Relaxed structures: Pm-3m VRh3(100) on Pm-3m Ni3Ge(100)

4 cells of VRh3(100) on 5 of Ni3Ge(100), with [001] along [012]; the film is strained by +4.5% and +4.5% in the plane and −4.0% along its normal. The learned potential PET-MAD placed the film on the substrate, for up to three pairs of terminations. DFT then relaxed up to 6 Å on each side of the interface, with the rest of the substrate held and the rest of the film rigid, and the same atoms of each slab alone.

The interface (20 Ge, 60 Ni, 48 Rh and 16 V atoms), relaxed in r2SCAN+rVV10:
144
Lattice="3.5231 7.0462 0 -7.0462 3.5231 0 0 0 40.32" pbc="T T F"
Ge 0 0.001 6.863
Ni -1.762 1.761 6.853
Ge -3.523 3.524 6.863
Ge 0 3.524 6.863
Ni -5.285 5.284 6.853
Ni -1.762 5.284 6.853
Ni 1.761 5.284 6.853
Ge -3.523 7.047 6.863
Ge 0 7.047 6.863
Ni -1.762 8.807 6.853
Ni -3.524 1.762 8.57
Ni -0.001 1.763 8.57
Ni -5.285 3.525 8.571
Ni -1.762 3.525 8.571
Ni 1.761 3.525 8.571
Ni -3.524 5.286 8.57
Ni -0.001 5.286 8.57
Ni -1.762 7.048 8.571
Ni 1.761 7.048 8.571
Ni -3.524 8.809 8.57
Ge 0 0 10.349
Ni -1.764 1.762 10.329
Ge -3.523 3.523 10.349
Ge 0 3.523 10.349
Ni -5.287 5.285 10.329
Ni -1.764 5.285 10.329
Ni 1.76 5.285 10.329
Ge -3.523 7.046 10.349
Ge 0 7.046 10.349
Ni -1.764 8.808 10.329
Ni -3.523 1.762 12.085
Ni 0 1.762 12.085
Ni -5.285 3.523 12.085
Ni -1.762 3.523 12.085
Ni 1.762 3.523 12.085
Ni -3.523 5.285 12.085
Ni 0 5.285 12.085
Ni -1.762 7.046 12.085
Ni 1.762 7.046 12.085
Ni -3.523 8.808 12.085
Ge 0 0 13.846
Ni -1.762 1.762 13.846
Ge -3.523 3.523 13.846
Ge 0 3.523 13.846
Ni -5.285 5.285 13.846
Ni -1.762 5.285 13.846
Ni 1.762 5.285 13.846
Ge -3.523 7.046 13.846
Ge 0 7.046 13.846
Ni -1.762 8.808 13.846
Ni -3.52 1.765 15.613
Ni 0 1.762 15.593
Ni -5.279 3.517 15.617
Ni -1.766 3.53 15.617
Ni -3.525 5.281 15.612
Ni 0.003 5.275 15.608
Ni -5.278 7.048 15.613
Ni -1.761 7.046 15.583
Ni 1.755 7.045 15.613
Ni -3.526 8.818 15.608
Ni -1.739 1.761 17.347
Ni -5.306 5.285 17.346
Ge 0.01 0.023 17.368
Ge -3.523 3.523 17.393
Ge -0.009 3.501 17.368
Ni -1.755 5.315 17.357
Ni 1.762 5.286 17.359
Ge -0.024 7.04 17.356
Ge -3.497 7.052 17.355
Ni -1.766 8.778 17.357
Ni 1.681 7.018 19.04
Ni -5.202 7.075 19.037
Ni -3.424 1.754 19.145
Ni -5.276 3.517 19.087
Ni -1.77 3.53 19.088
Ni -3.621 5.292 19.146
Ni -1.761 7.046 19.141
Ni 0.001 1.763 19.227
Ni 0.006 5.212 19.208
Ni -3.527 8.88 19.206
Rh -1.994 5.259 20.918
V -0.041 6.833 20.921
V -3.48 7.262 20.921
Rh -1.528 8.834 20.917
V -1.66 2.384 21.107
Rh 0.656 3.48 21.064
V -5.378 4.664 21.106
Rh 2.879 7.089 21.062
Rh -3.518 3.522 22.666
Rh 1.767 5.284 22.751
Rh -4.382 6.155 22.844
Rh 0.869 7.937 22.843
Rh 0.004 1.761 22.997
Rh -0.874 4.343 22.996
Rh -1.757 7.046 22.958
Rh -2.639 9.75 22.998
Rh -2.71 5.221 24.629
V 0.109 6.074 24.627
V -3.623 8.019 24.627
Rh -0.803 8.87 24.629
V -1.842 2.744 24.665
Rh 0.97 3.576 24.656
V -5.194 4.302 24.666
Rh 2.562 6.994 24.656
Rh 0.005 1.761 26.453
Rh -3.518 3.523 26.453
Rh -0.876 4.404 26.453
Rh 1.766 5.284 26.453
Rh -4.399 6.165 26.453
Rh -1.757 7.046 26.453
Rh 0.886 7.927 26.453
Rh -2.638 9.688 26.453
V -1.757 2.642 28.263
Rh 0.886 3.523 28.263
V -5.28 4.404 28.263
Rh -2.638 5.284 28.263
V 0.005 6.165 28.263
Rh 2.647 7.046 28.263
V -3.518 7.927 28.263
Rh -0.876 8.807 28.263
Rh 0.003 1.761 30.015
Rh -3.52 3.522 30.015
Rh -0.878 4.402 30.014
Rh 1.764 5.284 30.015
Rh -4.401 6.163 30.014
Rh -1.759 7.045 30.015
Rh 0.883 7.925 30.014
Rh -2.64 9.686 30.014
Rh 0.882 3.521 31.825
Rh -2.641 5.282 31.825
Rh 2.643 7.044 31.825
Rh -0.88 8.805 31.825
V -1.744 2.65 31.95
V -5.267 4.411 31.95
V 0.017 6.173 31.95
V -3.506 7.934 31.95
Rh 0.008 1.758 33.507
Rh -3.515 3.52 33.507
Rh -0.872 4.409 33.506
Rh 1.769 5.282 33.507
Rh -4.395 6.171 33.506
Rh -1.754 7.043 33.507
Rh 0.89 7.932 33.506
Rh -2.633 9.694 33.506

The strained slab of Pm-3m VRh3(100) alone (48 Rh and 16 V atoms), relaxed in r2SCAN+rVV10:
64
Lattice="3.5231 7.0462 0 -7.0462 3.5231 0 0 0 25.6" pbc="T T F"
Rh 0.546 3.694 6.541
Rh -2.296 5.116 6.54
Rh 2.989 6.877 6.54
Rh -1.216 8.978 6.541
V -1.673 2.809 6.884
V -5.362 4.24 6.884
V -0.077 6.001 6.884
V -3.435 8.094 6.884
Rh -4.398 6.167 8.133
Rh 0.887 7.928 8.133
Rh 0.006 1.763 8.376
Rh -3.518 3.524 8.375
Rh 1.767 5.285 8.375
Rh -1.756 7.047 8.376
Rh -0.876 4.405 8.625
Rh -2.637 9.69 8.625
V -1.824 2.507 10.245
Rh 0.987 3.474 10.201
V -5.21 4.543 10.244
Rh -2.738 5.336 10.202
V 0.075 6.304 10.244
Rh 2.547 7.098 10.202
V -3.586 7.791 10.245
Rh -0.775 8.759 10.202
Rh 0.005 1.763 12.002
Rh -3.518 3.524 12.002
Rh -0.875 4.405 12.002
Rh 1.767 5.286 12.002
Rh -4.399 6.167 12.002
Rh -1.756 7.047 12.002
Rh 0.886 7.928 12.002
Rh -2.637 9.69 12.002
V -1.756 2.643 13.811
Rh 0.886 3.524 13.811
V -5.279 4.405 13.811
Rh -2.637 5.286 13.811
V 0.005 6.167 13.811
Rh 2.648 7.047 13.811
V -3.518 7.928 13.811
Rh -0.875 8.809 13.811
Rh 0.003 1.762 15.563
Rh -3.52 3.523 15.563
Rh -0.877 4.403 15.563
Rh 1.765 5.285 15.563
Rh -4.401 6.165 15.563
Rh -1.758 7.047 15.563
Rh 0.884 7.926 15.563
Rh -2.639 9.688 15.563
Rh 0.882 3.522 17.373
Rh -2.641 5.284 17.373
Rh 2.644 7.045 17.373
Rh -0.879 8.807 17.373
V -1.744 2.651 17.499
V -5.267 4.413 17.499
V 0.018 6.174 17.499
V -3.505 7.936 17.499
Rh 0.008 1.76 19.055
Rh -3.515 3.521 19.055
Rh -0.871 4.41 19.055
Rh 1.77 5.283 19.055
Rh -4.394 6.172 19.055
Rh -1.753 7.045 19.055
Rh 0.89 7.934 19.055
Rh -2.633 9.695 19.055

The interface (20 Ge, 60 Ni, 48 Rh and 16 V atoms), relaxed in r2SCAN+rVV10:
144
Lattice="3.5231 7.0462 0 -7.0462 3.5231 0 0 0 40.32" pbc="T T F"
Ge 0 0.001 6.769
Ni -1.762 1.761 6.76
Ge -3.523 3.524 6.769
Ge 0 3.524 6.769
Ni -5.285 5.284 6.76
Ni -1.762 5.284 6.76
Ni 1.761 5.284 6.76
Ge -3.523 7.047 6.769
Ge 0 7.047 6.769
Ni -1.762 8.807 6.76
Ni -3.524 1.762 8.477
Ni -0.001 1.763 8.477
Ni -5.285 3.525 8.478
Ni -1.762 3.525 8.478
Ni 1.761 3.525 8.478
Ni -3.524 5.286 8.477
Ni -0.001 5.286 8.477
Ni -1.762 7.048 8.478
Ni 1.761 7.048 8.478
Ni -3.524 8.809 8.477
Ni -1.764 1.762 10.235
Ni -5.287 5.285 10.235
Ni -1.764 5.285 10.235
Ni 1.76 5.285 10.235
Ni -1.764 8.808 10.235
Ge 0 0 10.256
Ge -3.523 3.523 10.256
Ge 0 3.523 10.256
Ge -3.523 7.046 10.256
Ge 0 7.046 10.256
Ni -3.523 1.762 11.991
Ni 0 1.762 11.991
Ni -5.285 3.523 11.991
Ni -1.762 3.523 11.991
Ni 1.762 3.523 11.991
Ni -3.523 5.285 11.991
Ni 0 5.285 11.991
Ni -1.762 7.046 11.991
Ni 1.762 7.046 11.991
Ni -3.523 8.808 11.991
Ge 0 0 13.753
Ni -1.762 1.762 13.753
Ge -3.523 3.523 13.753
Ge 0 3.523 13.753
Ni -5.285 5.285 13.753
Ni -1.762 5.285 13.753
Ni 1.762 5.285 13.753
Ge -3.523 7.046 13.753
Ge 0 7.046 13.753
Ni -1.762 8.808 13.753
Ni -3.525 1.768 15.509
Ni 0.006 1.762 15.526
Ni -5.295 3.522 15.508
Ni -1.761 3.511 15.528
Ni 1.762 3.526 15.516
Ni -3.52 5.282 15.481
Ni -0.012 5.283 15.514
Ni 1.762 7.039 15.48
Ni -1.753 7.052 15.525
Ni -3.519 8.795 15.529
Ni 1.748 5.33 17.249
Ni -1.737 8.827 17.248
Ni -1.777 1.687 17.25
Ge -3.536 3.549 17.289
Ge 0.017 3.537 17.251
Ni -5.225 5.274 17.252
Ni -1.816 5.29 17.253
Ge -3.53 6.995 17.287
Ge 0.038 7.047 17.297
Ge 3.491 7.043 17.283
Ni 0.042 1.795 18.909
Ni -1.722 3.451 18.894
Ni 1.747 3.572 18.949
Ni -1.716 7.071 18.932
Ni -3.512 8.741 18.907
Ni -3.504 1.83 18.985
Ni -5.376 3.537 18.981
Ni -0.082 5.272 18.955
Ni -3.497 5.219 19.197
Ni 1.777 6.974 19.198
Rh -5.301 5.8 20.991
Rh -0.019 7.605 21.025
Rh -0.955 1.523 21.06
Rh -4.338 3.238 21.091
Rh -1.75 4.218 21.119
Rh 0.977 5.021 21.067
Rh -2.66 6.79 21.096
Rh -3.506 9.459 21.142
V -2.636 2.333 22.679
Rh 0.049 3.25 22.747
V -6.181 4.199 22.667
V -0.864 5.932 22.68
V -4.423 7.586 22.667
Rh -3.57 5.043 22.776
Rh 1.726 6.81 22.775
Rh -1.719 8.533 22.772
Rh -0.868 1.498 24.608
Rh -4.399 3.263 24.617
Rh -1.758 4.134 24.591
Rh 0.876 5.023 24.609
Rh -5.279 5.915 24.624
Rh -2.643 6.785 24.614
Rh 0.004 7.666 24.632
Rh -3.521 9.428 24.596
V -2.64 2.38 26.352
Rh 0.002 3.261 26.352
V -6.163 4.142 26.352
Rh -3.521 5.022 26.352
V -0.878 5.903 26.352
Rh 1.764 6.784 26.352
V -4.402 7.665 26.352
Rh -1.759 8.546 26.352
Rh -0.878 1.499 28.162
Rh -4.402 3.261 28.162
Rh -1.759 4.142 28.162
Rh 0.883 5.022 28.162
Rh -5.282 5.903 28.162
Rh -2.64 6.784 28.162
Rh 0.002 7.665 28.162
Rh -3.521 9.426 28.162
V -2.647 2.38 29.874
V -6.17 4.142 29.874
V -0.885 5.903 29.874
V -4.408 7.665 29.874
Rh 0.006 3.261 29.962
Rh -3.517 5.022 29.962
Rh 1.767 6.784 29.962
Rh -1.756 8.546 29.962
Rh -0.882 1.5 31.8
Rh -4.405 3.261 31.8
Rh -1.759 4.141 31.801
Rh 0.879 5.023 31.8
Rh -5.282 5.902 31.801
Rh -2.644 6.785 31.8
Rh 0.002 7.664 31.801
Rh -3.521 9.426 31.801
V -2.641 2.386 33.335
V -6.164 4.147 33.335
V -0.879 5.909 33.335
V -4.402 7.67 33.335
Rh 0.003 3.255 33.598
Rh -3.52 5.016 33.598
Rh 1.764 6.778 33.598
Rh -1.759 8.54 33.598

The strained slab of Pm-3m VRh3(100) alone (48 Rh and 16 V atoms), relaxed in r2SCAN+rVV10:
64
Lattice="3.5231 7.0462 0 -7.0462 3.5231 0 0 0 25.6" pbc="T T F"
Rh -0.879 1.486 6.543
Rh -4.402 3.247 6.543
Rh -1.76 4.128 6.542
Rh 0.883 5.009 6.543
Rh -5.283 5.89 6.542
Rh -2.641 6.77 6.543
Rh 0.002 7.651 6.542
Rh -3.522 9.413 6.542
V -2.64 2.367 8.084
V -6.163 4.128 8.084
V -0.878 5.89 8.084
V -4.402 7.651 8.084
Rh 0.001 3.248 8.226
Rh -3.522 5.009 8.226
Rh 1.763 6.771 8.226
Rh -1.76 8.532 8.226
Rh -0.88 1.486 10.065
Rh -4.403 3.248 10.065
Rh -1.76 4.128 10.065
Rh 0.882 5.01 10.065
Rh -5.284 5.89 10.065
Rh -2.641 6.771 10.065
Rh 0.001 7.652 10.065
Rh -3.522 9.413 10.065
V -2.641 2.367 11.798
Rh 0.001 3.248 11.798
V -6.164 4.129 11.798
Rh -3.522 5.009 11.798
V -0.88 5.89 11.798
Rh 1.763 6.771 11.798
V -4.403 7.652 11.798
Rh -1.76 8.532 11.798
Rh -0.88 1.486 13.607
Rh -4.403 3.248 13.607
Rh -1.76 4.129 13.607
Rh 0.882 5.009 13.607
Rh -5.283 5.89 13.607
Rh -2.641 6.771 13.607
Rh 0.001 7.652 13.607
Rh -3.522 9.413 13.607
V -2.648 2.367 15.319
V -6.171 4.129 15.319
V -0.886 5.89 15.319
V -4.409 7.652 15.319
Rh 0.005 3.248 15.408
Rh -3.518 5.009 15.408
Rh 1.766 6.771 15.408
Rh -1.757 8.532 15.408
Rh -0.883 1.487 17.246
Rh -4.406 3.248 17.246
Rh -1.76 4.128 17.247
Rh 0.878 5.01 17.246
Rh -5.283 5.889 17.247
Rh -2.645 6.772 17.246
Rh 0.001 7.651 17.247
Rh -3.522 9.412 17.247
V -2.642 2.373 18.781
V -6.165 4.134 18.781
V -0.88 5.896 18.781
V -4.403 7.657 18.781
Rh 0.002 3.242 19.044
Rh -3.521 5.003 19.044
Rh 1.763 6.765 19.044
Rh -1.76 8.527 19.044

The interface (20 Ge, 60 Ni, 48 Rh and 16 V atoms), relaxed in r2SCAN+rVV10:
144
Lattice="3.5231 7.0462 0 -7.0462 3.5231 0 0 0 40.32" pbc="T T F"
Ni -3.523 1.761 6.819
Ni 0 1.761 6.819
Ni -5.286 3.524 6.819
Ni -1.763 3.524 6.819
Ni 1.76 3.524 6.819
Ni -3.523 5.284 6.819
Ni 0 5.284 6.819
Ni -1.763 7.047 6.819
Ni 1.76 7.047 6.819
Ni -3.523 8.807 6.819
Ni -1.761 1.763 8.486
Ge -3.525 3.523 8.477
Ge -0.002 3.523 8.477
Ni -5.284 5.286 8.486
Ni -1.761 5.286 8.486
Ni 1.762 5.286 8.486
Ge -3.525 7.046 8.477
Ge -0.002 7.046 8.477
Ge 3.522 7.046 8.477
Ni -1.761 8.809 8.486
Ni -3.524 1.761 10.238
Ni -0.001 1.761 10.238
Ni -5.287 3.523 10.239
Ni -1.764 3.523 10.239
Ni 1.759 3.523 10.239
Ni -3.524 5.284 10.238
Ni -0.001 5.284 10.238
Ni -1.764 7.046 10.239
Ni 1.759 7.046 10.239
Ni -3.524 8.807 10.238
Ge 0 0 11.991
Ni -1.762 1.762 11.991
Ge -3.523 3.523 11.991
Ge 0 3.523 11.991
Ni -5.285 5.285 11.991
Ni -1.762 5.285 11.991
Ni 1.762 5.285 11.991
Ge -3.523 7.046 11.991
Ge 0 7.046 11.991
Ni -1.762 8.808 11.991
Ni -3.523 1.762 13.752
Ni 0 1.762 13.752
Ni -5.285 3.523 13.752
Ni -1.762 3.523 13.752
Ni 1.762 3.523 13.752
Ni -3.523 5.285 13.752
Ni 0 5.285 13.752
Ni -1.762 7.046 13.752
Ni 1.762 7.046 13.752
Ni -3.523 8.808 13.752
Ge -0.005 0.002 15.502
Ni -1.775 1.753 15.533
Ge -3.518 3.521 15.496
Ge 0 3.523 15.497
Ni -5.298 5.284 15.516
Ni -1.748 5.286 15.516
Ni 1.775 5.293 15.533
Ge -3.528 7.048 15.496
Ge 0.005 7.044 15.502
Ni -1.762 8.808 15.495
Ni -5.305 3.488 17.239
Ni -1.741 7.082 17.239
Ni -3.537 1.785 17.299
Ni -0.03 1.782 17.295
Ni -1.746 3.561 17.29
Ni -3.523 5.285 17.259
Ni 0.03 5.265 17.295
Ni -5.301 7.009 17.291
Ni 1.762 7.046 17.328
Ni -3.509 8.785 17.299
Ge -3.464 3.573 18.963
Ni -5.317 5.077 19.023
Ni -1.729 5.493 19.023
Ge -3.582 6.997 18.964
Ge 0.038 7.036 18.954
Ge 3.485 7.057 18.954
Ni -1.792 1.836 19.115
Ge 0 3.523 19.112
Ni 1.792 5.211 19.115
Ni -1.76 8.809 19.186
Rh -1.811 3.949 20.906
Rh -5.237 6.619 20.907
Rh -0.022 8.046 21.082
Rh -3.5 9.571 21.082
V -0.633 1.696 21.191
V -4.581 3.492 21.233
V 0.632 5.35 21.19
V -2.463 7.075 21.232
Rh -3.522 5.286 22.717
Rh 1.762 7.047 22.765
Rh 0 3.523 22.869
Rh -6.133 4.426 22.867
Rh -0.911 6.144 22.869
Rh -2.672 2.633 22.956
Rh -4.374 7.938 22.955
Rh -1.761 8.807 22.952
V -0.97 1.714 24.725
V -4.293 3.564 24.725
Rh -1.805 4.434 24.666
V 0.972 5.332 24.724
Rh -5.24 6.136 24.666
V -2.753 7.006 24.724
Rh 0.036 7.87 24.689
Rh -3.557 9.746 24.688
Rh -2.642 2.643 26.48
Rh 0.001 3.523 26.48
Rh -6.165 4.404 26.48
Rh -3.523 5.285 26.48
Rh -0.88 6.166 26.48
Rh 1.762 7.046 26.48
Rh -4.403 7.927 26.48
Rh -1.761 8.808 26.48
V -0.88 1.762 28.29
V -4.403 3.523 28.29
Rh -1.761 4.404 28.29
V 0.881 5.285 28.29
Rh -5.284 6.166 28.29
V -2.642 7.046 28.29
Rh 0.001 7.927 28.29
Rh -3.522 9.689 28.29
Rh -2.644 2.642 30.042
Rh -0.001 3.521 30.041
Rh -6.167 4.403 30.042
Rh -3.525 5.283 30.041
Rh -0.882 6.165 30.042
Rh 1.76 7.044 30.041
Rh -4.405 7.927 30.042
Rh -1.763 8.806 30.041
Rh -1.765 4.402 31.852
Rh -5.288 6.163 31.852
Rh -0.003 7.925 31.852
Rh -3.526 9.687 31.852
V -0.868 1.769 31.977
V -4.391 3.531 31.977
V 0.894 5.293 31.977
V -2.629 7.054 31.977
Rh -2.639 2.64 33.533
Rh 0.005 3.529 33.533
Rh -6.162 4.401 33.533
Rh -3.518 5.29 33.533
Rh -0.877 6.163 33.533
Rh 1.766 7.052 33.533
Rh -4.4 7.924 33.533
Rh -1.757 8.813 33.533
